Relaxed structures: Al0.4375Ga0.5625As0.1875Sb0.8125/GaAs0.375Sb0.625 on GaAs0.375Sb0.625(001)

Each layer is strained to the substrate's lattice, and an alloy is one quasirandom cell.

Bulk Al0.4375Ga0.5625As0.1875Sb0.8125, strained in its (001) plane (7 Al, 3 As, 9 Ga and 13 Sb atoms), relaxed in r2SCAN+rVV10:
32
Lattice="8.3962 0 0 0 8.3962 0 0 0 12.2882" pbc="T T T"
Al 0.011 4.202 0.74
Al 4.183 4.199 0.749
Al 0.117 8.391 0.831
Ga 4.1 8.386 0.823
Sb 6.291 0 2.318
Sb 2.096 4.206 2.32
Sb 6.297 4.199 2.333
As 2.108 8.386 2.295
Al 2.101 1.983 3.754
Ga 2.101 6.398 3.766
Ga 6.291 2.091 3.912
Ga 6.292 6.306 3.903
Sb 0.052 2.08 5.405
Sb 4.144 2.083 5.415
Sb 0.052 6.317 5.392
Sb 4.143 6.318 5.401
Al 0.126 4.205 6.976
Ga 4.086 4.208 6.962
Ga 0.094 8.389 6.981
Ga 4.102 8.391 6.989
As 2.108 4.204 8.447
Sb 6.288 4.21 8.442
As 2.097 8.392 8.435
Sb 6.297 8.394 8.434
Al 2.102 2.094 9.803
Ga 2.101 6.305 9.825
Al 6.291 2.086 10.013
Ga 6.292 6.321 9.999
Sb 0.062 2.075 11.49
Sb 4.134 2.069 11.501
Sb 0.046 6.32 11.475
Sb 4.149 6.319 11.485

A superlattice of the two layers (11 Al, 15 As, 37 Ga and 33 Sb atoms), relaxed in r2SCAN:
96
Lattice="8.3962 0 0 0 8.3962 0 0 0 36.2377" pbc="T T T"
Al 4.18 4.198 0.636
Ga 4.111 0.007 0.743
Al 0.017 4.095 0.708
Al 0.119 0.093 0.796
As 2.124 0.015 2.235
Sb 6.289 0.019 2.267
Sb 2.121 4.191 2.255
Sb 6.278 4.18 2.262
Al 2.126 1.989 3.714
Ga 2.103 6.4 3.688
Ga 6.298 6.3 3.826
Ga 6.271 2.097 3.872
Sb 0.053 2.082 5.345
Sb 0.057 6.313 5.328
Sb 4.147 6.317 5.336
Sb 4.144 2.082 5.395
Al 0.128 4.204 6.926
Ga 4.087 4.217 6.923
Ga 0.097 8.388 6.926
Ga 4.105 8.379 6.95
As 2.107 4.204 8.409
Sb 6.293 4.21 8.402
As 2.096 8.388 8.396
Sb 6.303 8.392 8.395
Al 2.105 2.092 9.771
Ga 2.102 6.304 9.794
Al 6.294 2.086 9.977
Ga 6.295 6.319 9.963
Sb 0.046 6.317 11.445
Sb 0.062 2.075 11.463
Sb 4.139 2.068 11.476
Sb 4.154 6.315 11.459
Al 0.013 4.205 13.005
Al 4.186 4.197 13.021
Al 0.116 8.385 13.092
Ga 4.105 8.382 13.094
Sb 2.093 4.211 14.592
Sb 6.303 4.204 14.608
As 2.102 8.38 14.56
Sb 6.3 8.39 14.595
Al 2.085 1.98 16.014
Ga 2.101 6.4 16.052
Ga 6.306 2.092 16.183
Ga 6.294 6.305 16.199
Sb 0.057 2.073 17.7
Sb 4.138 2.076 17.651
Sb 0.057 6.323 17.697
Sb 4.14 6.322 17.699
Ga 4.07 4.175 19.219
Ga 4.101 0.027 19.269
Ga 0.132 4.201 19.252
Ga 0.103 8.394 19.304
As 2.117 0.013 20.745
Sb 6.283 0.011 20.734
As 2.117 4.186 20.733
Sb 6.283 4.186 20.673
Ga 2.166 6.296 22.1
Ga 2.108 2.101 22.153
Ga 6.198 6.282 22.226
Ga 6.293 2.113 22.278
As 0.021 2.105 23.589
As 4.176 2.105 23.588
Sb 0.011 6.292 23.647
As 4.158 6.293 23.592
Ga 4.179 0.006 24.96
Ga 4.176 4.193 24.966
Ga 0.005 0.129 25.071
Ga 0.008 4.07 25.079
Sb 2.128 0.042 26.588
Sb 6.257 0.039 26.593
Sb 2.129 4.157 26.589
Sb 6.257 4.16 26.594
Ga 2.097 6.295 28.077
Ga 6.299 6.297 28.126
Ga 2.207 2.102 28.198
Ga 6.176 2.101 28.24
Sb 0.024 2.105 29.681
As 4.161 2.105 29.684
Sb 0.033 6.293 29.681
Sb 4.168 6.293 29.666
Ga 4.107 0.105 31.131
Ga 0.11 0.006 31.243
Ga 4.116 4.095 31.153
Ga 0.097 4.194 31.265
As 2.147 0.031 32.644
Sb 6.269 0.035 32.639
As 2.145 4.168 32.656
Sb 6.266 4.165 32.697
Ga 2.203 6.303 33.989
Ga 2.12 2.094 34.089
Ga 6.163 6.328 34.162
Ga 6.298 2.067 34.273
Sb 0.032 6.317 35.511
As 0.059 2.07 35.55
As 4.158 2.077 35.564
As 4.138 6.323 35.555
